Relaxed surfaces of CaIn2S4 (Pnma)

Miller indices refer to the conventional cell with roughly a = 11.6 Å, b = 3.8 Å, c = 13.6 Å. A slab's termination, or an adsorbate's site, needn't be the most stable one. Unless it was free, the lattice is the bulk crystal's, which may come from another functional.

A (100) slab (4 Ca, 8 In and 16 S atoms), relaxed in r2SCAN+rVV10 with the first 12 atoms held:
28
Lattice="3.8147 0 0 0 13.5103 0 0 0 26.4813" pbc="T T F"
In 0.954 8.256 11.071
In 0.954 1.325 11.327
S 0.954 5.757 11.436
S 2.861 13.041 11.789
S 2.861 9.075 12.711
Ca 0.954 11.298 13.156
Ca 2.861 4.543 13.325
S 0.954 2.32 13.771
S 0.954 6.286 14.692
S 2.861 12.512 15.045
In 2.861 8.08 15.154
In 2.861 1.501 15.41
S 0.954 4.451 7.995
Ca 2.861 2.458 8.159
S 0.954 0.433 8.646
S 2.861 7.891 9.305
In 2.861 5.456 9.54
In 2.861 12.17 9.454
S 0.954 10.618 9.649
S 2.861 2.932 10.833
S 0.954 9.687 15.648
S 2.861 3.862 16.832
In 0.954 12.211 16.941
In 0.954 5.414 17.027
S 0.954 1.136 17.177
S 2.861 7.188 17.835
Ca 0.954 9.213 18.322
S 2.861 11.206 18.486

A (100) slab (4 Ca, 8 In and 16 S atoms), relaxed in r2SCAN+rVV10:
28
Lattice="3.8147 0 0 0 13.5103 0 0 0 25.7796" pbc="T T F"
S 2.861 4.602 6.96
S 0.954 1.317 7.637
In 0.954 5.938 7.925
S 2.861 7.749 8.314
In 0.954 12.889 8.922
Ca 2.861 2.793 8.954
S 2.861 11.319 9.34
Ca 0.954 8.867 9.989
S 0.954 4.61 10.336
S 0.954 0.32 11.353
S 2.861 7.788 11.857
In 2.861 5.272 12.022
In 2.861 12.101 12.004
S 0.954 10.512 12.446
S 2.861 2.999 13.334
In 0.954 1.409 13.775
In 0.954 8.238 13.758
S 0.954 5.723 13.922
S 2.861 13.19 14.427
S 2.861 8.901 15.444
Ca 2.861 4.643 15.79
S 0.954 2.191 16.44
Ca 0.954 10.718 16.826
In 2.861 0.621 16.858
S 0.954 5.761 17.466
In 2.861 7.572 17.854
S 2.861 12.193 18.142
S 0.954 8.908 18.82

A (001) slab (4 Ca, 8 In and 16 S atoms), relaxed in r2SCAN+rVV10:
28
Lattice="3.8147 0 0 0 11.6298 0 0 0 27.6678" pbc="T T F"
S 0.954 5.863 7.511
S 2.861 2.385 8.008
Ca 0.954 8.433 8.76
In 2.861 4.925 8.858
In 0.954 1.125 9.014
S 2.861 10.594 9.121
S 2.861 7.224 10.251
S 0.954 4.246 10.867
S 0.954 0.985 11.463
In 2.861 10.75 11.766
In 0.954 6.561 11.936
Ca 2.861 3.025 12.647
S 0.954 9.171 12.669
S 2.861 6.126 13.548
S 2.861 0.311 14.12
S 0.954 3.356 14.999
Ca 2.861 8.84 15.02
In 0.954 0.747 15.732
In 2.861 4.935 15.902
S 0.954 6.8 16.205
S 0.954 10.061 16.801
S 2.861 1.409 17.416
S 2.861 4.779 18.546
In 0.954 6.94 18.653
In 2.861 10.74 18.81
Ca 0.954 2.618 18.908
S 2.861 8.2 19.66
S 0.954 0.048 20.157

A (101) slab (8 Ca, 16 In and 32 S atoms), relaxed in r2SCAN+rVV10 with the first 30 atoms held:
56
Lattice="3.8147 0 0 0 17.8264 0 0 0 33.2243" pbc="T T F"
In 0.954 1.653 12.094
In 2.861 16.174 12.316
Ca 0.954 12.431 12.902
S 2.861 10.219 13.003
S 0.954 4.001 13.297
S 2.861 0.594 13.615
In 0.954 8.557 13.823
S 0.954 15.31 13.798
S 2.861 6.964 14.457
In 2.861 4.449 15.074
S 2.861 12.744 15.125
Ca 0.954 0.165 15.788
In 0.954 14.326 16.193
S 0.954 9.397 16.324
S 2.861 2.318 16.427
S 0.954 5.27 16.797
S 2.861 16.016 16.9
In 2.861 11.088 17.032
Ca 2.861 7.422 17.436
S 0.954 12.67 18.099
In 0.954 3.138 18.151
S 0.954 0.623 18.767
S 2.861 10.104 19.427
In 2.861 16.856 19.402
S 0.954 6.993 19.609
S 2.861 3.586 19.927
S 0.954 15.195 20.222
Ca 2.861 12.982 20.323
In 0.954 9.24 20.908
In 2.861 5.935 21.13
S 0.954 1.313 7.49
S 0.954 15.056 7.762
In 2.861 2.922 8.246
Ca 2.861 17.053 8.488
S 0.954 4.715 8.717
In 0.954 13.422 9.445
S 0.954 10.853 9.558
In 2.861 9.456 10.608
S 2.861 2.474 10.718
S 0.954 17.105 10.784
Ca 2.861 5.246 10.892
S 0.954 7.714 11.147
S 2.861 13.693 11.153
S 0.954 11.721 22.071
S 2.861 17.7 22.077
Ca 0.954 2.341 22.332
S 2.861 8.309 22.44
S 0.954 5.113 22.506
In 0.954 15.958 22.616
S 2.861 14.56 23.666
In 2.861 11.991 23.779
S 2.861 2.872 24.507
Ca 0.954 8.361 24.736
In 0.954 4.665 24.978
S 2.861 10.358 25.462
S 2.861 6.275 25.734

A (111) slab (12 Ca, 24 In and 48 S atoms), relaxed in r2SCAN+rVV10 with the first 34 atoms held:
84
Lattice="12.2394 0 0 1.1889 13.9881 0 0 0 27.0442" pbc="T T F"
S 5.347 12.174 11.33
S 0.478 3.585 11.529
In 8.55 8.898 11.539
In 6.067 6.029 12.004
S 1.9 11.342 12.014
S 9.27 2.753 12.213
Ca 3.574 2.613 12.32
Ca 4.329 9.593 12.37
In 1.593 5.72 12.48
S 10.872 9.662 12.532
In 11.592 1.595 12.691
S 8.654 13.17 12.72
S 8.395 6.658 12.964
S 1.681 0.57 13.207
S 1.94 8.104 13.238
In 7.118 1.625 13.258
S 6.004 3.949 13.503
S 7.425 10.039 13.541
S 11.489 5.884 13.807
In 6.31 12.363 13.786
S 11.747 13.418 13.837
S 5.033 7.33 14.081
S 4.774 0.818 14.324
In 1.836 12.393 14.353
S 2.556 4.326 14.512
In 11.835 8.268 14.564
Ca 9.1 4.395 14.674
Ca 9.854 11.375 14.725
S 4.158 11.235 14.831
S 11.529 2.646 15.03
In 7.361 7.959 15.04
In 4.878 5.09 15.505
S 12.95 10.403 15.515
S 8.081 1.814 15.714
S 5.026 6.154 7.499
S 1.838 4.708 7.892
Ca 11.594 5.923 8.019
S 10.483 3.522 8.637
In 7.059 6.763 8.715
Ca 4.562 3.617 8.911
S 8.394 0.041 9.044
In 3.018 6.66 9.013
S 9.403 7.322 9.068
In 0.529 2.619 9.26
S 2.73 1.45 9.422
S 2.786 9.027 9.583
In 8.397 2.316 9.862
S 7.128 4.534 9.926
S 8.838 10.872 9.945
S 11.771 0.332 10.341
In 7.618 13.064 10.397
S 12.414 6.765 10.461
S 6.177 8.166 10.636
S 5.816 1.611 10.831
In 3.089 13.473 10.944
S 3.742 5.252 11.074
Ca 10.108 5.275 11.086
Ca 10.934 12.439 11.101
In 0.858 9.07 11.194
Ca 2.495 1.549 15.943
In 12.57 4.918 15.85
Ca 3.32 8.713 15.958
S 9.686 8.736 15.97
In 10.34 0.515 16.1
S 7.613 12.377 16.214
S 7.252 5.822 16.408
In 5.811 0.924 16.647
S 1.014 7.223 16.583
S 1.657 13.656 16.703
S 4.591 3.116 17.099
S 6.301 9.454 17.118
In 5.031 11.672 17.182
S 10.643 4.961 17.461
S 10.699 12.538 17.623
In 12.9 11.369 17.784
S 4.025 6.666 17.976
In 10.41 7.328 18.031
S 5.034 13.947 18
Ca 8.867 10.372 18.134
In 6.369 7.225 18.329
S 2.945 10.466 18.407
Ca 1.835 8.065 19.025
S 11.59 9.28 19.153
S 8.403 7.834 19.545
